Relaxed structures from a DFT study of these cases:
- bis(cyclopentadienyl)dihydridomolybdenum adsorbed on methylated amorphous SiO2 (a model of SiOCH), with 2.8 Si-CH3 and 1.4 OH per nm²
- the reaction O-H* + MoCp2H2 → O-MoH2(C5H5)* + CpH (MoCp2H2 = bis(cyclopentadienyl)dihydridomolybdenum) on methylated amorphous SiO2 (a model of SiOCH), with 2.8 Si-CH3 and 1.4 OH per nm²
- the reaction O-H* + MoCp2H2 → O-MoH(C5H5)2* + H2 (MoCp2H2 = bis(cyclopentadienyl)dihydridomolybdenum) on methylated amorphous SiO2 (a model of SiOCH), with 2.8 Si-CH3 and 1.4 OH per nm²

They can include metastable forms and reference structures, such as a clean host or a free molecule. Learned potentials proposed many of the starting structures, and made any amorphous part.

A slab (C14H30MoO56Si29), relaxed in r2SCAN+rVV10 with the first 34 atoms held:
130
Lattice="12.0481 0 0 -0.1842 12.0409 0 0 0 32.5" pbc="T T F"
H 6.495 8.504 6
H 1.397 2.37 6.221
H 5.891 4.253 6.189
H 11.44 11.547 6.236
O 0.269 11.59 6.618
O 0.771 2.226 6.933
O 8.161 3.645 7.092
H 10.634 4.226 7.212
Si 6.606 3.958 7.436
Si 6.571 8.685 7.449
Si 0.771 0.764 7.654
O 7.192 10.182 7.744
H 2.94 4.14 7.884
Si 9.444 3.98 8.027
O 5.941 2.668 8.148
O 7.549 7.546 8.092
O 5.076 8.57 8.086
O 2.237 0.405 8.21
O 6.488 5.182 8.481
O 9.145 0.083 8.704
O 11.695 0.874 8.784
O 9.067 5.368 8.81
O 3.884 10.753 8.875
O 9.703 2.679 8.951
Si 7.654 6.183 8.968
Si 7.948 10.878 9
Si 3.326 0.06 9.346
Si 10.2 1.178 9.301
Si 4.285 9.267 9.312
O 8.806 9.659 9.647
O 2.968 8.441 9.835
O 6.863 11.426 10.101
O 5.329 9.28 10.562
O 2.308 11.819 10.685
Si 3.012 4.296 9.33
O 3 5.891 9.462
O 4.471 1.166 9.663
Si 5.365 2.518 9.668
O 4.383 3.75 9.987
O 1.805 3.59 10.154
O 7.311 6.462 10.517
Si 2.845 7.021 10.575
O 6.535 2.639 10.802
O 10.323 1.089 10.904
Si 9.2 9.493 11.218
O 1.403 6.787 11.287
O 11.728 3.254 11.536
O 10.67 10.047 11.511
O 4.136 7.023 11.573
Si 1.297 3.307 11.668
O 9.024 7.975 11.718
Si 7.088 11.476 11.714
Si 10.462 2.332 11.936
O 9.038 3.163 11.866
Si 7.685 7.092 11.948
Si 4.976 8.387 11.909
Si 7.576 2.424 12.03
Si 2.001 0.288 12.132
O 7.924 0.857 12.05
O 8.159 10.35 12.099
O 1.972 1.924 12.225
O 0.314 11.836 12.348
O 6.413 7.955 12.515
O 1.684 4.57 12.646
Si 1.154 6.116 12.75
O 5.853 11.284 12.741
Si 11.41 10.635 12.826
O 3.99 9.232 12.865
O 8.02 5.968 13.033
O 2.741 11.595 13.249
O 0.241 9.371 13.335
O 10.751 1.846 13.429
O 11.697 6.11 13.368
O 7.049 2.776 13.525
O 1.919 7.176 13.732
H 9.229 3.88 13.775
Si 3.362 10.258 13.946
O 10.383 11.284 13.906
Si 1.128 8.48 14.354
Si 5.952 11.27 14.405
Si 10.324 0.753 14.562
O 9.163 4.288 14.649
Si 8.503 5.781 14.577
H 7.08 9.149 14.642
H 8.271 10.44 14.748
O 8.729 1.012 14.786
O 6.184 0.75 14.931
Si 7.356 1.877 14.892
Si 11.303 6.464 14.944
O 2.288 9.471 14.881
O 4.525 10.713 14.948
O 9.716 6.815 14.968
C 7.264 10.149 15.038
H 2.556 0.433 15.361
H 6.224 5.498 15.42
O 0.079 7.826 15.404
C 7.096 6.081 15.719
H 6.823 7.138 15.681
H 11.377 4.158 15.819
H 0.37 11.13 15.833
O 11.098 0.999 15.907
H 1.127 2.557 16.031
H 0.858 5.034 16.086
C 11.816 5.118 16.09
H 7.2 10.101 16.128
H 10.508 9.581 16.169
C 2.217 0.665 16.355
C 7.218 2.784 16.483
H 6.321 3.402 16.517
C 1.517 1.83 16.725
H 8.089 3.397 16.696
H 7.343 5.837 16.752
H 11.512 5.364 17.111
C 10.668 10.11 17.094
H 9.013 11.586 17.111
Mo 0.015 11.953 17.24
H 7.12 2.026 17.265
C 2.243 11.911 17.526
H 2.82 11.002 17.571
C 9.847 11.132 17.624
H 0.433 9.097 17.932
C 11.744 9.878 18.014
C 1.247 1.799 18.107
C 1.831 0.586 18.614
H 0.735 2.559 18.674
C 10.383 11.583 18.84
C 11.56 10.796 19.096
H 10.163 0.32 19.467
H 1.874 0.306 19.652
H 0.107 10.839 19.992

A slab (C9H26MoO56Si29), relaxed in r2SCAN+rVV10 with the first 34 atoms held:
121
Lattice="12.0481 0 0 -0.1842 12.0409 0 0 0 32.5" pbc="T T F"
H 6.495 8.504 6
H 1.397 2.37 6.221
H 5.891 4.253 6.189
H 11.44 11.547 6.236
O 0.269 11.59 6.618
O 0.771 2.226 6.933
O 8.161 3.645 7.092
H 10.634 4.226 7.212
Si 6.606 3.958 7.436
Si 6.571 8.685 7.449
Si 0.771 0.764 7.654
O 7.192 10.182 7.744
H 2.94 4.14 7.884
Si 9.444 3.98 8.027
O 5.941 2.668 8.148
O 7.549 7.546 8.092
O 5.076 8.57 8.086
O 2.237 0.405 8.21
O 6.488 5.182 8.481
O 9.145 0.083 8.704
O 11.695 0.874 8.784
O 9.067 5.368 8.81
O 3.884 10.753 8.875
O 9.703 2.679 8.951
Si 7.654 6.183 8.968
Si 7.948 10.878 9
Si 3.326 0.06 9.346
Si 10.2 1.178 9.301
Si 4.285 9.267 9.312
O 8.806 9.659 9.647
O 2.968 8.441 9.835
O 6.863 11.426 10.101
O 5.329 9.28 10.562
O 2.308 11.819 10.685
Si 3.014 4.297 9.33
O 3.01 5.892 9.467
O 4.473 1.164 9.662
Si 5.365 2.515 9.667
O 4.384 3.747 9.99
O 1.804 3.592 10.148
O 7.31 6.461 10.518
Si 2.848 7.023 10.579
O 6.541 2.632 10.799
O 10.326 1.091 10.906
Si 9.206 9.482 11.211
O 1.403 6.79 11.284
O 11.73 3.264 11.539
O 10.688 10.02 11.475
O 4.135 7.03 11.58
Si 1.302 3.311 11.666
O 9.021 7.97 11.719
Si 7.095 11.469 11.714
Si 10.47 2.339 11.928
O 9.041 3.158 11.875
Si 4.969 8.399 11.917
Si 7.575 2.418 12.029
Si 7.677 7.093 11.952
Si 2.007 0.288 12.137
O 7.93 0.852 12.058
O 8.181 10.355 12.094
O 1.965 1.923 12.214
O 0.317 11.824 12.342
O 6.41 7.964 12.517
O 1.691 4.573 12.638
Si 1.155 6.118 12.746
O 5.867 11.266 12.743
Si 11.424 10.606 12.789
O 3.98 9.247 12.865
O 8.011 5.972 13.041
O 0.242 9.354 13.327
O 2.739 11.606 13.261
O 10.769 1.834 13.423
O 11.695 6.111 13.354
O 7.048 2.773 13.522
H 9.206 3.89 13.744
O 1.921 7.171 13.733
O 10.36 11.256 13.845
Si 3.355 10.271 13.961
Si 1.128 8.473 14.36
Si 5.957 11.255 14.407
Si 10.29 0.709 14.479
O 9.155 4.275 14.63
Si 8.503 5.774 14.582
H 7.075 9.134 14.708
H 8.281 10.413 14.738
O 8.743 1.029 14.801
O 6.199 0.74 14.921
Si 7.347 1.881 14.892
Si 11.313 6.446 14.939
O 2.279 9.472 14.88
O 4.535 10.703 14.95
O 9.724 6.795 14.977
C 7.276 10.149 15.056
H 6.228 5.489 15.437
O 0.077 7.813 15.403
H 11.436 4.122 15.744
C 7.103 6.069 15.733
H 6.829 7.126 15.701
O 11.128 0.823 15.855
H 0.886 5.016 16.057
C 11.844 5.083 16.052
H 7.23 10.15 16.148
H 0.498 10.776 16.386
C 7.211 2.781 16.484
H 6.299 3.377 16.53
H 8.067 3.416 16.689
H 7.355 5.823 16.765
H 10.323 8.975 16.92
H 11.525 5.28 17.079
Mo 11.409 11.654 17.227
H 7.14 2.021 17.266
C 10.687 9.625 17.7
H 0.764 8.984 17.897
H 0.873 0.313 17.96
C -0.041 9.609 18.246
H 8.891 10.857 18.285
C 9.939 10.627 18.415
C 0.048 10.587 19.243
C 10.841 11.255 19.347
H 0.938 10.847 19.791
H 10.788 0.007 20.038

A slab (C9H26MoO56Si29), relaxed in r2SCAN+rVV10 with the first 34 atoms held:
121
Lattice="12.0481 0 0 -0.1842 12.0409 0 0 0 32.5" pbc="T T F"
H 6.495 8.504 6
H 1.397 2.37 6.221
H 5.891 4.253 6.189
H 11.44 11.547 6.236
O 0.269 11.59 6.618
O 0.771 2.226 6.933
O 8.161 3.645 7.092
H 10.634 4.226 7.212
Si 6.606 3.958 7.436
Si 6.571 8.685 7.449
Si 0.771 0.764 7.654
O 7.192 10.182 7.744
H 2.94 4.14 7.884
Si 9.444 3.98 8.027
O 5.941 2.668 8.148
O 7.549 7.546 8.092
O 5.076 8.57 8.086
O 2.237 0.405 8.21
O 6.488 5.182 8.481
O 9.145 0.083 8.704
O 11.695 0.874 8.784
O 9.067 5.368 8.81
O 3.884 10.753 8.875
O 9.703 2.679 8.951
Si 7.654 6.183 8.968
Si 7.948 10.878 9
Si 3.326 0.06 9.346
Si 10.2 1.178 9.301
Si 4.285 9.267 9.312
O 8.806 9.659 9.647
O 2.968 8.441 9.835
O 6.863 11.426 10.101
O 5.329 9.28 10.562
O 2.308 11.819 10.685
Si 3.012 4.3 9.33
O 3.012 5.896 9.462
O 4.473 1.163 9.66
Si 5.362 2.516 9.667
O 4.379 3.745 9.989
O 1.797 3.608 10.152
O 7.31 6.462 10.516
Si 2.851 7.022 10.578
O 6.531 2.63 10.805
O 10.32 1.088 10.904
Si 9.205 9.487 11.215
O 1.408 6.789 11.287
O 11.729 3.256 11.543
O 10.678 10.039 11.502
O 4.14 7.027 11.577
Si 1.301 3.313 11.668
O 9.024 7.971 11.719
Si 7.091 11.47 11.713
Si 10.459 2.34 11.921
O 9.033 3.164 11.854
Si 7.683 7.091 11.95
Si 4.975 8.394 11.916
Si 7.574 2.42 12.03
Si 2.009 0.293 12.137
O 7.925 0.852 12.066
O 8.174 10.354 12.097
O 1.983 1.929 12.202
O 0.315 11.841 12.339
O 6.416 7.96 12.516
O 1.681 4.573 12.649
Si 1.151 6.121 12.749
O 5.859 11.264 12.738
Si 11.43 10.624 12.809
O 3.993 9.232 12.879
O 8.013 5.959 13.031
O 2.758 11.594 13.235
O 11.687 6.127 13.349
O 0.264 9.372 13.321
O 10.726 1.84 13.419
O 7.064 2.773 13.53
O 1.918 7.169 13.74
H 9.226 3.878 13.771
O 10.393 11.267 13.898
Si 3.356 10.267 13.956
Si 1.13 8.478 14.361
Si 5.958 11.253 14.401
Si 10.294 0.724 14.506
O 9.154 4.274 14.649
Si 8.495 5.77 14.575
H 7.051 9.13 14.733
H 8.273 10.393 14.705
O 8.743 1.016 14.84
O 6.193 0.742 14.907
H 1.511 1.186 14.941
Si 7.353 1.877 14.9
Si 11.295 6.475 14.93
O 2.287 9.47 14.886
O 9.705 6.803 14.961
O 4.529 10.716 14.952
C 7.273 10.15 15.051
H 6.213 5.483 15.41
O 0.06 7.836 15.394
H 3.811 1.323 15.555
H 11.509 4.134 15.662
C 7.085 6.061 15.717
H 6.814 7.118 15.69
O 11.154 0.94 15.857
C 11.831 5.105 16.04
H 0.873 5.118 16.114
H 7.258 10.18 16.143
H 0.962 11.41 16.292
C 3.209 1.353 16.448
Mo 0.88 1.005 16.472
C 7.18 2.779 16.488
H 6.264 3.37 16.514
H 2.48 3.461 16.482
H 8.028 3.42 16.709
H 7.329 5.808 16.749
C 2.48 2.48 16.929
H 11.43 5.239 17.046
H 3.157 11.307 17.157
C 2.967 0.266 17.302
H 7.098 2.019 17.27
C 1.789 2.08 18.126
C 2.078 0.685 18.331
H 1.2 2.715 18.771
H 1.706 0.063 19.13

A slab (C4H20O56Si29), relaxed in r2SCAN+rVV10 with the first 34 atoms held:
109
Lattice="12.0481 0 0 -0.1842 12.0409 0 0 0 32.5" pbc="T T F"
H 6.495 8.504 6
H 1.397 2.37 6.221
H 5.891 4.253 6.189
H 11.44 11.547 6.236
O 0.269 11.591 6.618
O 0.771 2.226 6.933
O 8.161 3.645 7.092
H 10.633 4.226 7.212
Si 6.606 3.958 7.436
Si 6.571 8.685 7.449
Si 0.771 0.764 7.654
O 7.192 10.182 7.744
H 2.94 4.14 7.884
Si 9.444 3.98 8.027
O 5.941 2.668 8.148
O 7.549 7.546 8.092
O 5.076 8.57 8.086
O 2.237 0.405 8.21
O 6.488 5.182 8.481
O 9.145 0.083 8.704
O 11.695 0.874 8.784
O 9.067 5.368 8.81
O 3.884 10.753 8.875
O 9.703 2.679 8.951
Si 7.654 6.183 8.968
Si 7.948 10.878 9.001
Si 3.326 0.06 9.347
Si 10.2 1.178 9.301
Si 4.285 9.267 9.312
O 8.806 9.659 9.647
O 2.968 8.441 9.835
O 6.863 11.426 10.101
O 5.329 9.28 10.562
O 2.308 11.819 10.685
Si 3.015 4.297 9.331
O 3.012 5.892 9.469
O 4.473 1.163 9.661
Si 5.366 2.514 9.668
O 4.384 3.744 9.991
O 1.801 3.599 10.152
O 7.305 6.463 10.516
Si 2.85 7.023 10.579
O 6.538 2.623 10.806
O 10.322 1.087 10.904
Si 9.203 9.481 11.212
O 1.407 6.792 11.288
O 11.727 3.258 11.544
O 10.681 10.027 11.479
O 4.136 7.032 11.582
Si 1.299 3.314 11.668
O 9.019 7.968 11.72
Si 7.092 11.466 11.714
Si 10.466 2.333 11.928
O 9.038 3.155 11.872
Si 4.968 8.401 11.918
Si 7.576 2.412 12.035
Si 7.674 7.091 11.951
Si 2.006 0.293 12.134
O 7.93 0.846 12.072
O 8.178 10.352 12.097
O 1.967 1.928 12.215
O 0.314 11.833 12.334
O 6.408 7.963 12.517
O 1.683 4.575 12.645
O 5.861 11.261 12.74
Si 1.155 6.123 12.751
Si 11.433 10.606 12.784
O 3.975 9.247 12.869
O 8.003 5.961 13.032
O 0.268 9.355 13.294
O 2.737 11.614 13.259
O 10.755 1.818 13.419
O 11.692 6.128 13.35
O 7.064 2.765 13.534
O 1.924 7.17 13.743
H 9.209 3.883 13.755
O 10.393 11.241 13.874
Si 3.352 10.278 13.959
Si 1.131 8.479 14.352
Si 5.962 11.242 14.405
Si 10.312 0.69 14.495
O 9.155 4.274 14.638
Si 8.495 5.772 14.575
H 7.092 9.122 14.665
H 8.282 10.41 14.761
O 6.224 0.725 14.92
O 8.777 1.041 14.856
Si 7.363 1.872 14.904
Si 11.298 6.481 14.93
O 2.264 9.495 14.883
O 4.531 10.71 14.948
O 9.707 6.803 14.959
C 7.273 10.128 15.047
H 6.219 5.477 15.423
O 0.059 7.847 15.386
H 11.459 4.156 15.681
C 7.091 6.062 15.72
H 6.814 7.119 15.681
O 11.243 0.755 15.817
C 11.834 5.114 16.041
H 0.877 5.077 16.081
H 7.208 10.098 16.138
H 11.104 1.482 16.426
C 7.189 2.779 16.488
H 6.257 3.344 16.519
H 8.019 3.448 16.696
H 7.338 5.824 16.754
H 11.47 5.277 17.058
H 7.136 2.023 17.276

A slab (C14H30MoO56Si29), relaxed in r2SCAN+rVV10 with the first 34 atoms held:
130
Lattice="12.0481 0 0 -0.1842 12.0409 0 0 0 32.5" pbc="T T F"
H 6.495 8.504 6
H 1.397 2.37 6.221
H 5.891 4.253 6.189
H 11.44 11.547 6.236
O 0.269 11.591 6.618
O 0.771 2.226 6.933
O 8.161 3.645 7.092
H 10.633 4.226 7.212
Si 6.606 3.958 7.436
Si 6.571 8.685 7.449
Si 0.771 0.764 7.654
O 7.192 10.182 7.744
H 2.94 4.14 7.884
Si 9.444 3.98 8.027
O 5.941 2.668 8.148
O 7.549 7.546 8.092
O 5.076 8.57 8.086
O 2.237 0.405 8.21
O 6.488 5.182 8.481
O 9.145 0.083 8.704
O 11.695 0.874 8.784
O 9.067 5.368 8.81
O 3.884 10.753 8.875
O 9.703 2.679 8.951
Si 7.654 6.183 8.968
Si 7.948 10.878 9.001
Si 3.326 0.06 9.347
Si 10.2 1.178 9.301
Si 4.285 9.267 9.312
O 8.806 9.659 9.647
O 2.968 8.441 9.835
O 6.863 11.426 10.101
O 5.329 9.28 10.562
O 2.308 11.819 10.685
Si 3.021 4.298 9.331
O 3.021 5.893 9.467
O 4.474 1.163 9.662
Si 5.372 2.512 9.674
O 4.389 3.744 9.99
O 1.807 3.605 10.155
O 7.301 6.464 10.515
Si 2.851 7.023 10.578
O 6.532 2.62 10.825
O 10.322 1.082 10.901
Si 9.202 9.478 11.211
O 1.406 6.789 11.283
O 11.724 3.255 11.529
O 10.682 10.018 11.467
O 4.131 7.036 11.588
Si 1.291 3.315 11.664
O 9.019 7.963 11.718
Si 7.095 11.466 11.715
Si 10.466 2.324 11.931
O 9.042 3.155 11.86
Si 7.672 7.09 11.949
Si 4.97 8.402 11.917
Si 7.588 2.406 12.046
Si 1.995 0.298 12.128
O 7.941 0.84 12.065
O 8.166 10.338 12.093
O 1.966 1.933 12.218
O 0.305 11.841 12.315
O 6.407 7.963 12.518
O 1.67 4.574 12.65
Si 1.15 6.124 12.745
O 5.861 11.276 12.746
Si 11.422 10.616 12.773
O 3.982 9.254 12.871
O 7.995 5.96 13.033
O 11.687 6.144 13.345
O 0.289 9.371 13.265
O 2.723 11.621 13.262
O 10.758 1.822 13.416
O 7.111 2.743 13.561
O 1.923 7.173 13.736
H 9.234 3.88 13.767
Si 3.352 10.287 13.95
O 10.377 11.232 13.852
Si 1.135 8.492 14.325
Si 5.964 11.252 14.409
Si 10.397 0.7 14.543
O 9.193 4.3 14.637
Si 8.499 5.777 14.571
H 7.04 9.099 14.695
H 8.255 10.37 14.668
O 8.822 0.985 14.869
Si 7.435 1.841 14.927
Si 11.286 6.504 14.917
O 9.697 6.834 14.948
O 2.268 9.499 14.882
O 6.259 0.721 14.954
C 7.263 10.112 15.031
O 4.518 10.739 14.95
H 6.234 5.452 15.434
O 0.052 7.877 15.365
H 1.512 2.204 15.732
C 7.099 6.048 15.728
H 6.808 7.1 15.701
O 11.359 0.828 15.763
H 11.432 4.193 15.768
H 0.871 5.122 16.078
C 11.827 5.166 16.061
H 7.262 10.124 16.124
H 9.929 10.413 16.307
H 2.552 11.962 16.407
C 7.288 2.76 16.51
H 6.388 3.375 16.54
C 1.643 1.834 16.737
H 8.157 3.379 16.718
H 7.361 5.8 16.758
C 2.221 0.594 17.074
H 11.488 5.387 17.076
H 0.124 9.379 17.243
H 7.196 2.01 17.3
C 10.338 10.61 17.286
Mo 12.022 0.408 17.672
C 11.548 10.089 17.759
C 1.1 2.432 17.894
H 0.587 3.377 17.933
H 10.961 1.657 17.989
H 9.088 0.048 18.136
C 9.817 11.527 18.236
C 2.057 0.432 18.492
C 1.355 1.568 19.007
C 11.783 10.667 19.052
H 2.282 11.664 19.071
C 10.708 11.555 19.365
H 0.55 10.414 19.708
H 1.129 1.781 20.039
H 10.722 0.027 20.297

A slab (C14H32MoO56Si29), relaxed in r2SCAN+rVV10 with the first 34 atoms held:
132
Lattice="12.0481 0 0 -0.1842 12.0409 0 0 0 32.5" pbc="T T F"
H 6.495 8.504 6
H 1.397 2.37 6.221
H 5.891 4.253 6.189
H 11.44 11.547 6.236
O 0.269 11.591 6.618
O 0.771 2.226 6.933
O 8.161 3.645 7.092
H 10.633 4.226 7.212
Si 6.606 3.958 7.436
Si 6.571 8.685 7.449
Si 0.771 0.764 7.654
O 7.192 10.182 7.744
H 2.94 4.14 7.884
Si 9.444 3.98 8.027
O 5.941 2.668 8.148
O 7.549 7.546 8.092
O 5.076 8.57 8.086
O 2.237 0.405 8.21
O 6.488 5.182 8.481
O 9.145 0.083 8.704
O 11.695 0.874 8.784
O 9.067 5.368 8.81
O 3.884 10.753 8.875
O 9.703 2.679 8.951
Si 7.654 6.183 8.968
Si 7.948 10.878 9.001
Si 3.326 0.06 9.347
Si 10.2 1.178 9.301
Si 4.285 9.267 9.312
O 8.806 9.659 9.647
O 2.968 8.441 9.835
O 6.863 11.426 10.101
O 5.329 9.28 10.562
O 2.308 11.819 10.685
Si 3.009 4.295 9.332
O 3.001 5.89 9.465
O 4.473 1.165 9.664
Si 5.365 2.518 9.668
O 4.379 3.746 9.989
O 1.8 3.59 10.156
O 7.302 6.472 10.513
Si 2.849 7.021 10.578
O 6.542 2.645 10.798
O 10.317 1.079 10.905
Si 9.207 9.487 11.214
O 1.409 6.787 11.291
O 10.684 10.035 11.488
O 11.73 3.232 11.557
O 4.14 7.025 11.574
Si 1.3 3.301 11.672
O 9.015 7.974 11.723
Si 7.093 11.466 11.711
O 9.046 3.144 11.899
Si 7.667 7.1 11.949
Si 4.962 8.4 11.914
O 7.914 0.853 12.05
Si 10.468 2.307 11.95
Si 7.57 2.419 12.034
Si 2.019 0.288 12.14
O 8.189 10.364 12.097
O 1.984 1.925 12.23
O 0.325 11.836 12.338
O 6.404 7.974 12.519
O 1.673 4.564 12.65
Si 1.147 6.111 12.748
O 5.867 11.245 12.739
O 3.95 9.242 12.845
Si 11.446 10.608 12.792
O 7.983 5.961 13.025
O 11.68 6.135 13.337
O 0.301 9.354 13.263
O 2.753 11.613 13.27
O 10.77 1.787 13.438
O 7.032 2.762 13.526
H 9.209 3.891 13.736
O 1.922 7.144 13.749
O 10.436 11.23 13.916
Si 3.355 10.265 13.96
Si 1.138 8.467 14.33
Si 5.975 11.226 14.402
Si 10.286 0.683 14.53
O 9.153 4.282 14.619
Si 8.482 5.772 14.564
H 7.085 9.116 14.748
H 8.303 10.383 14.705
O 8.716 0.98 14.754
O 6.177 0.718 14.911
Si 7.342 1.85 14.881
Si 11.274 6.499 14.912
O 9.683 6.823 14.934
O 2.277 9.463 14.878
O 4.563 10.644 14.936
C 7.304 10.141 15.055
H 1.561 2.265 15.185
H 6.222 5.432 15.434
O 0.038 7.871 15.36
H 4.106 1.612 15.689
H 11.396 4.191 15.735
C 7.082 6.038 15.722
H 6.778 7.087 15.69
O 10.971 0.898 15.963
C 11.802 5.154 16.044
H 1.14 11.997 16.05
H 0.844 5.088 16.063
H 7.29 10.18 16.147
H 11.885 0.592 16.168
C 2.025 2.249 16.159
C 3.373 1.906 16.423
C 7.228 2.739 16.481
H 6.307 3.319 16.556
H 3.049 11.637 16.642
H 8.08 3.387 16.666
H 7.347 5.801 16.753
H 0.119 9.933 16.952
H 11.471 5.36 17.065
H 7.199 1.971 17.259
C 1.373 2.529 17.388
Mo 2.048 0.35 17.534
H 0.344 2.826 17.504
H 2.673 9.459 17.555
C 3.59 1.985 17.83
C 0.668 10.392 17.759
C 2.021 10.133 18.085
H 4.529 1.828 18.335
C 2.348 2.38 18.425
C 0.158 11.367 18.658
H 11.196 11.745 18.673
C 2.378 10.937 19.202
H 2.18 2.56 19.475
C 1.218 11.698 19.561
H 3.331 10.935 19.704
H 1.33 0.344 20.389
